Relaxed structures from a DFT study of the intrinsic stacking fault on (111) in a random diamond-cubic Si0.833Ge0.167 alloy

They can include metastable forms and reference structures, such as a clean host or a free molecule. Learned potentials proposed many of the starting structures, and made any amorphous part.

The alloy (Ge24Si120), relaxed in r2SCAN:
144
Lattice="11.6209 -6.7093 0 0 13.4187 0 0 -2.2365 19.0174" pbc="T T T"
Si 9.685 -5.586 0.387
Si 3.887 -2.227 0.383
Si 7.738 -2.229 0.407
Si 1.944 1.118 0.386
Si 5.806 1.114 0.39
Si 9.635 1.135 0.392
Si 0.003 4.436 0.397
Si 3.888 4.425 0.421
Si 7.734 4.477 0.351
Ge 11.614 4.478 0.399
Si 5.86 7.846 0.361
Ge 1.932 7.862 0.408
Si 9.698 -5.551 2.749
Si 3.865 -2.232 2.75
Si 9.678 1.149 2.749
Si 0.033 4.458 2.746
Ge 7.721 4.457 2.747
Si 7.719 -2.238 2.764
Si 1.942 1.115 2.752
Si 5.802 1.104 2.758
Si 3.873 4.451 2.776
Si 1.923 7.836 2.796
Ge 5.818 7.832 2.753
Si 0.032 11.17 2.794
Si 1.947 -1.11 3.55
Si 5.791 -1.126 3.546
Ge 9.695 -1.116 3.538
Si 0.019 2.237 3.542
Si 1.946 5.59 3.515
Si 3.854 8.963 3.528
Si 7.772 -4.455 3.564
Si 3.874 2.219 3.559
Si 7.734 2.204 3.558
Si 11.608 2.234 3.569
Si 5.779 5.579 3.572
Ge 9.708 5.614 3.572
Si 7.767 -4.468 5.924
Si 1.927 -1.083 5.912
Si 5.781 -1.129 5.906
Si 9.705 -1.132 5.933
Si 0.002 2.226 5.907
Si 3.882 2.222 5.924
Si 11.572 2.223 5.926
Si 7.735 2.261 5.915
Ge 1.94 5.584 5.911
Si 5.823 5.587 5.93
Ge 3.908 8.932 5.916
Si 9.687 5.601 5.963
Si 11.617 -6.699 6.722
Si 9.701 -3.359 6.686
Si 5.849 -3.336 6.716
Si 3.866 -0.007 6.715
Ge 7.741 -0.003 6.708
Si 11.604 0.004 6.728
Si 1.938 3.318 6.684
Si 5.805 3.359 6.709
Si 9.661 3.364 6.711
Si 3.903 6.685 6.734
Si 7.752 6.716 6.714
Ge 1.907 10.077 6.717
Si 11.619 -6.714 9.087
Ge 9.682 -3.352 9.084
Si 5.804 -3.347 9.075
Si 3.847 -0.029 9.077
Si 7.74 -0.025 9.097
Ge 1.952 3.35 9.078
Si 5.823 3.386 9.071
Si 9.673 3.378 9.067
Si 0.028 6.706 9.084
Si 3.884 6.717 9.09
Si 7.747 6.714 9.075
Si 1.93 10.058 9.107
Si 11.614 4.466 9.839
Si 5.819 7.84 9.837
Si 9.679 -5.617 9.883
Si 3.866 -2.251 9.878
Si 7.715 -2.233 9.895
Si 1.934 1.087 9.876
Ge 5.797 1.124 9.881
Ge 9.687 1.12 9.894
Si 0.009 4.498 9.897
Si 3.908 4.492 9.887
Si 7.752 4.488 9.873
Si 1.945 7.828 9.878
Si 1.946 1.15 12.239
Ge 5.812 7.832 12.249
Ge -0.001 11.143 12.247
Si 9.649 -5.571 12.259
Si 3.881 -2.261 12.26
Si 7.737 -2.22 12.271
Si 11.614 -2.227 12.271
Si 5.84 1.134 12.292
Si 9.682 1.11 12.31
Si 3.88 4.464 12.268
Si 7.752 4.468 12.259
Si 1.93 7.813 12.259
Ge 11.62 -6.678 13.046
Si 9.668 -3.34 13.048
Si 1.932 3.362 13.043
Si 3.852 6.695 13.029
Si 5.816 -3.329 13.078
Ge 3.877 0.002 13.079
Si 7.751 0 13.081
Si 9.658 3.333 13.083
Si 5.823 3.361 13.062
Si 0 6.711 13.074
Si 7.761 6.69 13.067
Si 1.967 10.034 13.071
Si 9.666 -3.316 15.427
Si 1.908 3.329 15.422
Si 5.848 3.326 15.437
Ge 3.87 6.742 15.434
Si 7.724 6.695 15.442
Si 5.816 -3.337 15.458
Ge 0.025 -0.014 15.491
Si 3.883 -0.005 15.492
Si 7.745 -0.003 15.461
Si 11.616 0.008 15.453
Si 9.682 3.347 15.46
Si 1.942 10.065 15.454
Si 11.612 -2.235 16.202
Si 5.819 1.107 16.249
Si 9.675 1.112 16.241
Ge 3.876 4.434 16.218
Si 7.754 4.469 16.243
Si 1.911 7.848 16.247
Si 5.831 7.854 16.244
Ge 9.651 -5.563 16.27
Si 3.874 -2.24 16.259
Si 7.743 -2.224 16.254
Si 1.971 1.129 16.272
Si 0.002 11.143 16.259
Ge 11.579 -2.253 18.6
Si 3.876 -2.235 18.621
Si 7.73 -2.241 18.622
Si 1.948 1.114 18.63
Si 5.812 1.104 18.611
Si 9.655 1.111 18.599
Ge 3.911 4.443 18.647
Si 7.767 4.474 18.602
Si 5.822 7.839 18.607
Si 1.961 7.863 18.595
Si 0.002 11.211 18.617
Si 9.668 -5.588 18.662

The alloy (Ge24Si120), relaxed in r2SCAN:
144
Lattice="11.6209 -6.7093 0 0 13.4187 0 1.9368 1.1182 19.0174" pbc="T T T"
Si 7.735 4.476 0.347
Si 11.622 -2.275 0.396
Si 7.74 -2.23 0.408
Si 1.944 1.117 0.388
Si 5.805 1.112 0.393
Si 9.633 1.135 0.391
Si 3.886 4.425 0.42
Ge 11.612 4.477 0.397
Si 5.86 7.843 0.362
Si 9.683 7.832 0.389
Ge 1.934 7.86 0.41
Si 3.885 11.192 0.382
Si 11.653 -2.252 2.746
Si 9.677 1.149 2.748
Ge 7.722 4.457 2.744
Si 3.864 11.187 2.747
Si 7.72 -2.238 2.765
Si 1.943 1.114 2.753
Si 5.802 1.103 2.761
Si 3.873 4.452 2.776
Si 11.652 4.46 2.792
Si 1.924 7.834 2.798
Ge 5.817 7.83 2.754
Si 9.696 7.867 2.75
Si 11.641 -4.472 3.541
Si 5.792 -1.127 3.547
Ge 9.696 -1.115 3.539
Si 1.945 5.589 3.519
Si 3.855 8.965 3.527
Si 1.947 12.308 3.547
Si 3.874 2.222 3.56
Si 7.735 2.206 3.557
Si 11.609 2.235 3.567
Si 5.78 5.578 3.574
Ge 9.708 5.615 3.571
Si 7.77 8.965 3.565
Si 11.624 -4.483 5.906
Si 5.782 -1.129 5.907
Si 9.706 -1.131 5.934
Si 3.882 2.225 5.924
Si 11.573 2.225 5.924
Si 7.738 2.264 5.914
Ge 1.94 5.582 5.915
Si 5.825 5.587 5.933
Ge 3.908 8.938 5.915
Si 7.766 8.952 5.924
Si 1.927 12.335 5.908
Si 9.687 5.602 5.961
Si 9.702 -3.36 6.683
Si 3.865 -0.006 6.709
Ge 7.74 -0.001 6.706
Si 11.605 0.007 6.728
Si 1.936 3.315 6.692
Si 5.807 3.358 6.711
Si 9.665 3.366 6.711
Si 3.903 6.69 6.728
Si 7.753 6.718 6.717
Si 11.619 6.719 6.715
Ge 1.905 10.078 6.721
Si 5.848 10.082 6.722
Ge 9.684 -3.357 9.08
Si 3.843 -0.029 9.068
Si 7.737 -0.025 9.095
Si 11.649 0.001 9.084
Ge 1.948 3.343 9.09
Si 5.825 3.382 9.073
Si 9.677 3.381 9.067
Si 3.884 6.722 9.081
Si 7.751 6.715 9.08
Si 11.621 6.702 9.078
Si 1.927 10.06 9.114
Si 5.804 10.07 9.084
Si 5.819 7.834 9.845
Si 7.72 -2.233 9.89
Si 11.623 -2.209 9.894
Si 1.931 1.073 9.886
Ge 5.79 1.117 9.885
Ge 9.684 1.123 9.888
Si 3.909 4.499 9.867
Si 7.754 4.486 9.869
Si 11.613 4.473 9.852
Si 1.947 7.827 9.881
Si 9.69 7.798 9.887
Si 3.863 11.173 9.876
Si 3.879 4.498 12.234
Si 7.778 4.477 12.25
Si 7.746 -2.225 12.264
Si 11.581 -2.211 12.265
Si 1.943 1.081 12.257
Si 5.803 1.09 12.298
Si 9.668 1.12 12.302
Ge 11.62 4.469 12.268
Si 1.927 7.822 12.264
Ge 5.819 7.826 12.263
Si 9.7 7.832 12.266
Si 3.876 11.185 12.258
Ge 1.931 3.355 13.022
Si 5.815 10.1 13.033
Si 9.667 -3.352 13.054
Si 3.868 -0.013 13.078
Si 7.744 -0.006 13.08
Si 11.606 0.013 13.065
Si 9.664 3.339 13.084
Ge 5.815 3.361 13.076
Si 3.845 6.697 13.058
Si 7.793 6.691 13.061
Si 11.628 6.732 13.079
Si 1.967 10.048 13.066
Si 9.656 -3.366 15.435
Si 11.605 0.039 15.439
Si 3.841 6.683 15.431
Si 7.79 6.674 15.435
Si 1.935 10.068 15.446
Ge 5.809 10.104 15.438
Si 3.872 0.002 15.46
Si 7.752 0.012 15.461
Ge 1.964 3.337 15.476
Si 5.823 3.356 15.49
Si 9.678 3.354 15.462
Si 11.625 6.706 15.457
Si 11.614 4.468 16.23
Si 1.928 7.831 16.211
Ge 5.816 7.79 16.208
Si 9.692 7.826 16.236
Si 3.846 11.202 16.248
Si 7.77 -2.21 16.256
Ge 11.589 -2.213 16.264
Si 1.937 1.083 16.268
Si 5.81 1.116 16.255
Si 9.678 1.132 16.255
Si 3.907 4.481 16.272
Si 7.756 4.462 16.257
Si 7.76 -2.226 18.614
Si 1.938 1.149 18.623
Si 5.812 1.121 18.618
Si 9.665 1.113 18.623
Si 3.884 4.467 18.629
Si 7.748 4.457 18.616
Si 11.592 4.465 18.591
Ge 1.895 7.812 18.606
Ge 5.849 7.798 18.64
Si 9.704 7.829 18.597
Si 3.896 11.216 18.596
Si 11.605 -2.236 18.658

The alloy (Ge24Si120), relaxed in r2SCAN:
144
Lattice="11.6209 -6.7093 0 0 13.4187 0 -1.9368 1.1182 19.0172" pbc="T T T"
Si 7.733 4.477 0.348
Si 9.684 -5.588 0.389
Si 3.886 -2.227 0.381
Si 7.741 -2.229 0.408
Si 1.945 1.117 0.387
Si 5.807 1.113 0.392
Si 9.634 1.134 0.394
Si 0.005 4.434 0.397
Si 3.888 4.423 0.418
Si 5.864 7.843 0.362
Ge 1.934 7.862 0.41
Ge -0.005 11.186 0.396
Si 3.865 -2.232 2.747
Si 0.033 4.457 2.748
Ge 7.721 4.457 2.745
Si 9.697 -5.552 2.75
Si 7.72 -2.238 2.766
Si 1.943 1.114 2.753
Si 5.803 1.104 2.759
Si 9.678 1.148 2.751
Si 3.873 4.45 2.774
Si 1.924 7.835 2.798
Ge 5.82 7.83 2.754
Si 0.033 11.17 2.791
Si 1.946 -1.111 3.548
Si 5.79 -1.126 3.546
Ge 9.695 -1.116 3.542
Si 0.019 2.238 3.543
Si 1.946 5.59 3.518
Si 3.854 8.964 3.527
Si 7.771 -4.454 3.566
Si 3.874 2.221 3.557
Si 7.733 2.206 3.557
Si 5.778 5.578 3.572
Ge 9.708 5.614 3.57
Si -0.013 8.946 3.569
Si 7.766 -4.467 5.926
Si 1.927 -1.084 5.909
Si 5.779 -1.128 5.907
Si 9.704 -1.132 5.938
Si 0.001 2.228 5.908
Si 3.882 2.224 5.92
Si 7.735 2.264 5.914
Ge 1.94 5.582 5.915
Si 5.822 5.588 5.929
Si -0.05 8.937 5.926
Ge 3.905 8.936 5.915
Si 9.686 5.602 5.961
Si 9.7 -3.36 6.692
Si 5.847 -3.337 6.716
Si -0.001 0.011 6.712
Si 3.864 -0.004 6.71
Ge 7.738 0 6.709
Si 1.94 3.314 6.689
Si 5.806 3.359 6.708
Si 9.661 3.366 6.712
Si -0.016 6.718 6.725
Si 3.903 6.687 6.731
Si 7.751 6.716 6.715
Ge 1.905 10.077 6.724
Ge 9.682 -3.358 9.092
Si 5.803 -3.348 9.075
Si 3.842 -0.026 9.071
Si 7.735 -0.022 9.099
Ge 1.957 3.341 9.085
Si 5.823 3.385 9.069
Si 9.672 3.38 9.069
Si 0.032 6.712 9.079
Si 3.887 6.719 9.086
Si 7.747 6.711 9.077
Si 1.929 10.059 9.119
Si 0.002 13.412 9.073
Si 5.821 7.838 9.842
Si -0.011 11.183 9.844
Si 7.711 -2.232 9.893
Si 1.929 1.076 9.892
Ge 5.787 1.125 9.885
Ge 9.686 1.122 9.889
Si 0.015 4.501 9.88
Si 3.912 4.495 9.88
Si 7.748 4.485 9.878
Si 1.951 7.824 9.884
Si 9.688 7.788 9.879
Si 3.869 11.175 9.874
Si 0.004 4.51 12.242
Si 3.88 -2.227 12.255
Si 7.707 -2.208 12.266
Si 1.939 1.087 12.267
Si 5.794 1.128 12.3
Si 9.672 1.118 12.303
Si 3.909 4.48 12.255
Si 7.745 4.461 12.266
Si 1.941 7.814 12.269
Ge 5.824 7.833 12.257
Si 9.693 7.791 12.253
Ge -0.009 11.177 12.256
Ge 9.676 -3.352 13.024
Si 1.967 10.052 13.025
Si 5.8 -3.324 13.072
Si 0.005 0.016 13.08
Si 3.87 -0.005 13.077
Si 7.729 0.012 13.067
Si 9.657 3.341 13.079
Ge 1.945 3.357 13.06
Si 5.814 3.359 13.075
Si -0.007 6.718 13.062
Si 3.868 6.691 13.062
Si 7.778 6.683 13.073
Si 7.728 0.037 15.441
Si -0.028 6.686 15.435
Si 3.908 6.675 15.434
Ge 1.94 10.097 15.432
Si 5.782 10.058 15.445
Ge 9.709 -3.372 15.477
Si 0.001 0.009 15.46
Si 3.877 0.011 15.459
Si 1.95 3.352 15.479
Si 5.81 3.356 15.457
Si 9.672 3.362 15.455
Si 7.755 6.699 15.453
Si 9.674 1.121 16.211
Si 3.882 4.46 16.249
Si 7.737 4.468 16.245
Ge 1.943 7.79 16.221
Si 5.819 7.823 16.227
Si -0.026 11.202 16.236
Si 3.894 -2.21 16.258
Ge 7.717 -2.212 16.271
Si 1.938 1.117 16.255
Si 5.803 1.134 16.252
Si 0.035 4.48 16.266
Si 9.684 7.792 16.267
Si 9.685 -5.561 18.622
Si 3.885 -2.225 18.616
Si 1.94 1.121 18.618
Si 5.792 1.114 18.621
Ge 9.642 1.102 18.606
Si 0.011 4.466 18.625
Si 3.875 4.456 18.611
Si 7.717 4.465 18.601
Ge 1.976 7.799 18.649
Si 5.831 7.828 18.591
Si 0.025 11.216 18.587
Si 7.733 -2.235 18.664

The alloy (Ge24Si120), relaxed in r2SCAN:
144
Lattice="11.6209 -6.7093 0 0 13.4187 0 1.9368 1.1182 19.0169" pbc="T T T"
Si 11.627 -2.277 0.407
Si 7.742 -2.233 0.403
Si 1.947 1.118 0.396
Si 5.806 1.112 0.402
Si 9.631 1.136 0.399
Si 3.882 4.424 0.413
Si 7.73 4.472 0.356
Ge 11.614 4.478 0.402
Si 5.859 7.846 0.375
Si 9.683 7.833 0.394
Ge 1.935 7.863 0.413
Si 3.888 11.194 0.392
Si 11.655 -2.254 2.755
Si 7.72 -2.241 2.763
Si 1.944 1.116 2.761
Si 5.802 1.103 2.769
Si 9.675 1.148 2.756
Si 3.87 4.451 2.771
Ge 7.719 4.453 2.752
Si 11.652 4.461 2.796
Si 1.925 7.834 2.803
Ge 5.816 7.832 2.765
Si 9.696 7.868 2.755
Si 3.866 11.188 2.756
Si 11.639 -4.473 3.55
Ge 9.694 -1.118 3.542
Si 1.946 5.588 3.523
Si 3.852 8.966 3.537
Si 5.794 -1.129 3.55
Si 3.874 2.223 3.563
Si 7.733 2.204 3.568
Si 11.607 2.236 3.571
Si 5.775 5.576 3.575
Ge 9.706 5.614 3.573
Si 7.77 8.965 3.572
Si 1.946 12.309 3.553
Si 11.622 -4.483 5.914
Si 5.784 -1.131 5.91
Si 9.705 -1.134 5.937
Si 3.88 2.226 5.927
Si 11.572 2.227 5.929
Si 7.735 2.262 5.925
Ge 1.94 5.581 5.92
Si 5.819 5.585 5.933
Ge 3.906 8.937 5.926
Si 7.767 8.952 5.932
Si 1.926 12.336 5.914
Si 9.685 5.601 5.964
Si 9.703 -3.36 6.697
Si 3.868 -0.005 6.708
Ge 7.742 -0.004 6.713
Si 11.604 0.007 6.726
Si 1.937 3.315 6.699
Si 5.805 3.359 6.717
Si 9.664 3.366 6.718
Si 3.902 6.688 6.737
Si 7.749 6.714 6.715
Si 11.618 6.719 6.721
Ge 1.905 10.081 6.73
Si 5.849 10.083 6.728
Ge 9.686 -3.357 9.098
Si 3.85 -0.026 9.067
Si 7.742 -0.026 9.101
Si 11.65 0.002 9.079
Ge 1.951 3.345 9.097
Si 5.822 3.384 9.079
Si 9.677 3.381 9.076
Si 3.884 6.721 9.092
Si 7.743 6.709 9.075
Si 11.621 6.702 9.084
Si 1.929 10.064 9.124
Si 5.806 10.071 9.09
Si 5.82 7.835 9.847
Si 7.72 -2.234 9.899
Si 11.63 -2.203 9.895
Si 1.937 1.074 9.88
Ge 5.797 1.12 9.883
Ge 9.688 1.122 9.888
Si 3.907 4.497 9.881
Si 7.75 4.484 9.875
Si 11.613 4.474 9.856
Si 1.944 7.828 9.878
Si 9.678 7.79 9.877
Si 3.868 11.179 9.877
Si 11.626 -2.192 12.247
Si 1.952 1.079 12.228
Si 3.876 4.494 12.236
Si 7.739 4.46 12.243
Si 1.927 7.828 12.241
Ge 5.813 7.832 12.246
Si 9.65 7.806 12.231
Si 3.881 11.198 12.241
Si 7.755 -2.228 12.256
Si 5.842 1.101 12.277
Si 9.683 1.118 12.284
Ge 11.607 4.474 12.255
Ge 11.62 -4.478 12.988
Si 1.951 5.603 13.038
Si 5.811 5.56 13.042
Si 3.842 8.97 13.003
Si 7.772 8.969 13.043
Si 5.82 -1.126 13.054
Si 9.681 -1.109 13.051
Ge 3.881 2.235 13.054
Si 7.756 2.235 13.057
Si 11.615 2.21 13.057
Si 9.641 5.597 13.061
Si 1.958 12.302 13.061
Ge 11.629 -4.503 15.441
Si 5.812 -1.107 15.433
Si 9.653 -1.092 15.429
Si 7.745 2.236 15.438
Si 11.602 2.232 15.431
Si 5.819 5.539 15.414
Si 1.967 5.604 15.417
Si 9.669 5.579 15.438
Ge 3.842 8.973 15.409
Si 7.787 8.966 15.417
Si 1.94 12.306 15.443
Si 3.879 2.234 15.47
Si 7.743 -2.227 16.229
Ge 11.619 -2.199 16.247
Si 5.819 1.122 16.237
Si 9.67 1.127 16.237
Si 3.88 4.47 16.237
Si 7.745 4.454 16.232
Si 11.619 4.471 16.214
Si 1.902 7.82 16.205
Ge 5.839 7.804 16.189
Si 9.669 7.804 16.237
Si 3.879 11.222 16.23
Si 1.967 1.103 16.255
Si 7.756 -2.228 18.611
Si 5.816 1.121 18.619
Si 9.663 1.113 18.623
Ge 13.513 1.101 18.613
Si 1.94 1.152 18.627
Si 3.88 4.463 18.618
Si 7.743 4.452 18.611
Si 11.589 4.466 18.593
Ge 5.852 7.801 18.639
Si 9.699 7.826 18.61
Si 3.902 11.22 18.597
Si 11.614 -2.234 18.659

The alloy (Ge24Si120), relaxed in r2SCAN:
144
Lattice="11.6209 -6.7093 0 0 13.4187 0 -1.9368 1.1182 19.0162" pbc="T T T"
Si 9.682 -5.586 0.402
Si 3.885 -2.228 0.395
Si 7.747 -2.233 0.405
Si 1.942 1.117 0.39
Si 5.808 1.113 0.401
Si 9.635 1.134 0.403
Si 0.004 4.434 0.401
Si 3.881 4.425 0.419
Si 7.73 4.475 0.357
Si 5.863 7.845 0.365
Ge 1.932 7.866 0.42
Ge -0.006 11.186 0.397
Si 9.696 -5.551 2.76
Si 7.724 -2.241 2.764
Si 1.942 1.115 2.757
Si 5.804 1.104 2.768
Si 9.678 1.148 2.76
Si 0.033 4.457 2.751
Si 3.87 4.451 2.775
Ge 7.719 4.455 2.753
Si 1.923 7.836 2.807
Ge 5.818 7.831 2.758
Si 0.034 11.17 2.793
Si 3.864 11.186 2.758
Si 5.795 -1.129 3.547
Ge 9.697 -1.118 3.545
Si 0.02 2.238 3.549
Si 1.945 5.589 3.522
Si 3.856 8.964 3.537
Si 7.771 -4.454 3.572
Si 1.947 -1.11 3.553
Si 3.874 2.221 3.561
Si 7.735 2.204 3.568
Si 5.776 5.577 3.575
Ge 9.709 5.612 3.573
Si -0.012 8.947 3.575
Si 7.766 -4.468 5.932
Si 1.926 -1.083 5.914
Si 5.784 -1.131 5.908
Si 9.706 -1.134 5.94
Si 0.002 2.227 5.914
Si 3.881 2.225 5.925
Si 7.737 2.262 5.926
Ge 1.94 5.581 5.919
Si 5.82 5.586 5.933
Si -0.049 8.937 5.932
Ge 3.908 8.936 5.926
Si 9.687 5.6 5.964
Si 9.701 -3.361 6.697
Si 5.849 -3.335 6.727
Si -0.004 0.011 6.721
Si 3.867 -0.005 6.708
Ge 7.741 -0.005 6.714
Si 1.938 3.315 6.697
Si 5.804 3.359 6.716
Si 9.661 3.367 6.721
Si -0.017 6.718 6.728
Si 3.901 6.687 6.737
Si 7.75 6.714 6.714
Ge 1.905 10.08 6.73
Ge 9.682 -3.358 9.098
Si 5.805 -3.347 9.089
Si 3.847 -0.026 9.067
Si 7.74 -0.028 9.103
Ge 1.952 3.345 9.095
Si 5.821 3.385 9.079
Si 9.673 3.382 9.079
Si 0.029 6.712 9.082
Si 3.881 6.72 9.091
Si 7.743 6.709 9.073
Si 1.928 10.063 9.125
Si -0.003 13.414 9.084
Si 5.819 7.834 9.838
Si 7.718 -2.236 9.907
Si 1.935 1.076 9.88
Ge 5.796 1.12 9.879
Ge 9.687 1.122 9.889
Si 0.009 4.504 9.887
Si 3.908 4.497 9.884
Si 7.747 4.486 9.879
Si 1.945 7.828 9.885
Si 9.677 7.79 9.88
Si -0.009 11.185 9.853
Si 3.867 11.179 9.875
Si 3.884 -2.221 12.238
Si 1.95 1.082 12.229
Si 0.006 4.511 12.234
Si 3.878 4.494 12.24
Si 7.734 4.466 12.25
Ge 5.813 7.829 12.233
Si 9.648 7.806 12.235
Si 7.754 -2.232 12.267
Si 5.84 1.102 12.272
Si 9.683 1.117 12.285
Si 1.932 7.828 12.251
Ge -0.014 11.187 12.25
Si 7.765 -4.459 13.048
Si 9.69 -1.115 13.046
Ge -0.003 2.232 12.997
Si 7.752 2.237 13.05
Si 1.945 5.594 13.034
Si 3.854 8.971 13.004
Si 1.96 -1.116 13.054
Si 5.818 -1.123 13.054
Ge 3.881 2.234 13.055
Si 5.807 5.569 13.055
Si 9.642 5.599 13.066
Si -0.004 8.925 13.051
Si 1.941 -1.11 15.432
Si 5.789 -1.09 15.431
Si 9.708 -1.102 15.421
Si 7.734 2.239 15.428
Si 1.943 5.553 15.41
Si 5.81 5.573 15.434
Si 9.671 5.588 15.446
Si 7.759 8.919 15.422
Si -0.032 8.965 15.421
Ge 3.906 8.97 15.41
Ge -0.001 2.232 15.456
Si 3.877 2.234 15.47
Si 3.873 -2.197 16.24
Ge 7.746 -2.234 16.238
Si 5.813 1.128 16.241
Si 9.668 1.127 16.192
Si 0.006 4.499 16.239
Si 3.872 4.465 16.234
Si 7.742 4.462 16.227
Ge 1.913 7.809 16.205
Si 5.845 7.804 16.219
Si 9.662 7.808 16.248
Si 0.002 11.194 16.209
Si 1.962 1.105 16.254
Si 9.679 -5.558 18.622
Si 3.884 -2.222 18.616
Si 1.941 1.119 18.629
Si 5.795 1.113 18.626
Ge 9.642 1.104 18.605
Si 0.008 4.467 18.618
Si 3.869 4.457 18.612
Si 7.714 4.464 18.602
Ge 1.972 7.802 18.649
Si 5.834 7.826 18.598
Si 0.028 11.217 18.583
Si 7.741 -2.241 18.653

The alloy (Ge24Si120), relaxed in r2SCAN:
144
Lattice="11.6209 -6.7093 0 0 13.4187 0 0 -2.2365 19.0168" pbc="T T T"
Si 9.685 -5.59 0.401
Si 3.887 -2.227 0.381
Si 7.741 -2.234 0.404
Si 1.942 1.114 0.4
Si 5.807 1.113 0.402
Si 9.631 1.137 0.402
Si 0.005 4.433 0.395
Si 3.885 4.425 0.413
Si 7.731 4.475 0.358
Ge 11.613 4.483 0.394
Si 5.862 7.845 0.374
Ge 1.933 7.865 0.429
Si 3.866 -2.231 2.749
Si 0.033 4.457 2.746
Si 9.698 -5.553 2.76
Si 7.721 -2.241 2.763
Si 1.941 1.114 2.763
Si 5.803 1.105 2.768
Si 9.676 1.15 2.759
Si 3.871 4.452 2.772
Ge 7.719 4.455 2.753
Si 1.924 7.836 2.813
Ge 5.818 7.831 2.764
Si 0.032 11.174 2.79
Si 5.794 -1.127 3.547
Ge 9.696 -1.117 3.54
Si 1.945 5.588 3.522
Si 3.855 8.968 3.536
Si 7.772 -4.453 3.572
Si 1.947 -1.111 3.553
Si 0.019 2.24 3.551
Si 3.874 2.223 3.562
Si 7.733 2.206 3.57
Si 11.607 2.241 3.571
Si 5.776 5.578 3.577
Ge 9.708 5.613 3.576
Si 7.767 -4.466 5.932
Si 1.926 -1.083 5.914
Si 5.784 -1.129 5.906
Si 9.706 -1.135 5.936
Si 0.002 2.228 5.916
Si 3.88 2.226 5.927
Si 11.572 2.23 5.929
Si 7.735 2.263 5.927
Ge 1.94 5.58 5.919
Si 5.819 5.586 5.934
Ge 3.907 8.938 5.925
Si 9.686 5.6 5.966
Si 11.617 -6.7 6.722
Si 9.702 -3.361 6.698
Si 5.85 -3.335 6.725
Si 3.868 -0.007 6.708
Ge 7.743 -0.006 6.711
Si 11.604 0.008 6.724
Si 1.939 3.315 6.702
Si 5.803 3.358 6.719
Si 9.662 3.365 6.721
Si 3.901 6.687 6.736
Si 7.749 6.714 6.715
Ge 1.905 10.079 6.729
Si 11.617 -6.718 9.086
Ge 9.684 -3.359 9.098
Si 5.805 -3.347 9.086
Si 3.85 -0.029 9.067
Si 7.743 -0.029 9.1
Ge 1.953 3.344 9.1
Si 5.819 3.383 9.082
Si 9.675 3.379 9.078
Si 0.029 6.712 9.078
Si 3.881 6.719 9.092
Si 7.743 6.708 9.075
Si 1.929 10.063 9.122
Si 5.818 7.836 9.837
Si 9.676 -5.628 9.884
Si 3.868 -2.242 9.878
Si 7.719 -2.236 9.899
Si 1.935 1.071 9.875
Ge 5.799 1.116 9.879
Ge 9.689 1.121 9.892
Si 0.008 4.507 9.889
Si 3.907 4.499 9.892
Si 7.748 4.484 9.875
Si 11.614 4.472 9.854
Si 1.944 7.83 9.879
Si 9.647 -5.61 12.241
Si 3.882 -2.224 12.244
Si 1.95 1.075 12.221
Si 0.002 4.517 12.238
Si 7.739 4.462 12.243
Si 1.927 7.833 12.242
Ge 5.811 7.836 12.232
Si 7.752 -2.231 12.257
Si 5.844 1.096 12.272
Si 9.684 1.118 12.29
Si 3.878 4.499 12.252
Ge 11.61 4.471 12.252
Si 9.678 -1.114 13.048
Ge 0.003 2.233 12.986
Ge 3.881 2.227 13.039
Si 1.94 5.609 13.036
Si 5.819 5.576 13.046
Si 3.847 8.967 13.011
Si 7.761 -4.45 13.05
Si 1.96 -1.12 13.058
Si 5.819 -1.13 13.058
Si 7.753 2.236 13.054
Si 11.619 2.211 13.066
Si 9.646 5.594 13.056
Si 7.727 -4.45 15.426
Si 1.942 -1.12 15.438
Si 5.812 -1.117 15.44
Si 9.665 -1.113 15.427
Ge 0.033 2.249 15.439
Si 3.885 2.2 15.448
Si 7.742 2.234 15.435
Si 11.612 2.236 15.445
Si 1.911 5.616 15.414
Si 5.85 5.599 15.419
Si 9.681 5.557 15.427
Ge 3.867 8.953 15.421
Si 3.877 -2.208 16.246
Si 7.74 -2.231 16.24
Si 11.609 -2.197 16.204
Si 5.82 1.109 16.23
Si 9.673 1.118 16.221
Ge 3.875 4.473 16.201
Si 7.756 4.459 16.228
Si 1.912 7.825 16.229
Si 5.83 7.821 16.224
Si 0.004 11.183 16.226
Ge 9.657 -5.607 16.253
Si 1.972 1.096 16.251
Si 3.877 -2.229 18.624
Si 7.729 -2.242 18.625
Ge 11.58 -2.244 18.613
Si 1.948 1.102 18.627
Si 5.811 1.099 18.61
Si 9.651 1.111 18.598
Ge 3.91 4.452 18.648
Si 7.767 4.472 18.606
Si 5.822 7.834 18.605
Si 1.961 7.858 18.595
Si 0.001 11.22 18.609
Si 9.672 -5.599 18.662
